Relaxed point defects in Ru2Ge3 (Pbcn)

Each is one defect in a periodic cell, named by the atoms that it adds and removes. Nearby atoms may have rearranged, and its site needn't be the most stable one. Unless it was free, the lattice is the bulk crystal's, which may come from another functional.

One interstitial Si atom (Ge48Ru32Si), relaxed in r2SCAN with the lattice free:
81
Lattice="0.0213 9.2679 5.8342 0.0092 -9.2236 5.7624 11.4348 -0.0146 -5.7677" pbc="T T T"
Ge 9.448 -0.621 -3.428
Ge 10.59 1.93 -2.589
Ge 9.849 -3.758 -2.371
Ge 7.295 0.906 -2.325
Ru 5.69 -0.741 -1.657
Ru 8.615 -1.703 -1.428
Ru 11.442 -0.401 -1.431
Ru 8.55 2.917 -1.367
Ge 7.75 -3.961 -0.514
Ge 4.326 0.935 -0.52
Ge 9.434 0.592 -0.385
Ge 7.755 5.199 -0.434
Ge 4.865 -2.646 -0.306
Ge 10.566 -2.197 0.018
Ge 6.617 2.619 0.269
Ge 10.638 7.261 0.306
Ge 7.002 -1.058 0.362
Ge 2.054 -0.634 0.499
Ge 9.989 -5.637 0.585
Ge 10.007 3.59 0.607
Ru 5.741 -4.184 1.414
Ru 2.951 -2.89 1.392
Ru 0.031 0.396 1.43
Ru 2.833 1.695 1.385
Ru 5.743 4.986 1.449
Ru 8.652 -7.524 1.467
Ru 11.447 -3.942 1.458
Ru 8.516 -2.854 1.528
Ru 8.561 6.38 1.51
Ru 8.621 1.739 1.61
Ru 5.808 0.763 1.664
Ge 4.157 -0.871 2.33
Ge 1.519 3.628 2.326
Ge 7.759 -5.229 2.383
Ge 9.975 -0.959 2.404
Ge 7.818 4.038 2.362
Ge 0.875 -1.986 2.645
Si 7.627 -0.408 2.618
Ge 4.768 2.795 2.557
Ge 4.86 -6.695 2.719
Ge 6.589 6.611 3.073
Ge 10.587 2.025 3.194
Ge 6.508 -2.766 3.282
Ge 3.713 -3.992 3.399
Ge 2.019 0.641 3.408
Ge 3.748 5.264 3.418
Ge 9.796 -3.808 3.469
Ge 6.716 1.658 3.792
Ru 2.927 -6.327 4.284
Ru 0.02 -5.284 4.334
Ru 5.739 -5.029 4.315
Ru 2.842 -1.684 4.301
Ru 5.809 -0.614 4.338
Ru 2.935 2.955 4.306
Ru 0.027 3.956 4.333
Ru 2.847 7.518 4.32
Ru 8.638 -1.721 4.383
Ru 5.773 4.197 4.377
Ru 8.589 3.02 4.452
Ge 1.592 -3.693 5.213
Ge 9.425 0.663 5.236
Ge 4.113 0.884 5.249
Ge 1.631 5.489 5.307
Ge 0.887 -7.259 5.503
Ge 0.912 2.041 5.527
Ge 4.885 -2.544 5.596
Ge 3.701 -5.191 6.247
Ge 1.901 -0.665 6.32
Ge 6.57 2.785 6.257
Ge 7.347 -0.84 6.367
Ge 3.759 3.998 6.359
Ru 2.926 -2.864 7.163
Ru 0.057 0.591 7.228
Ru 5.75 0.726 7.22
Ru 2.856 1.752 7.203
Ru 0.041 5.327 7.266
Ge 4.116 -0.834 8.06
Ge 1.555 3.674 8.156
Ge 0.944 -2.251 8.684
Ge 2.042 0.651 9.201
Ru 0.047 -0.398 10.132
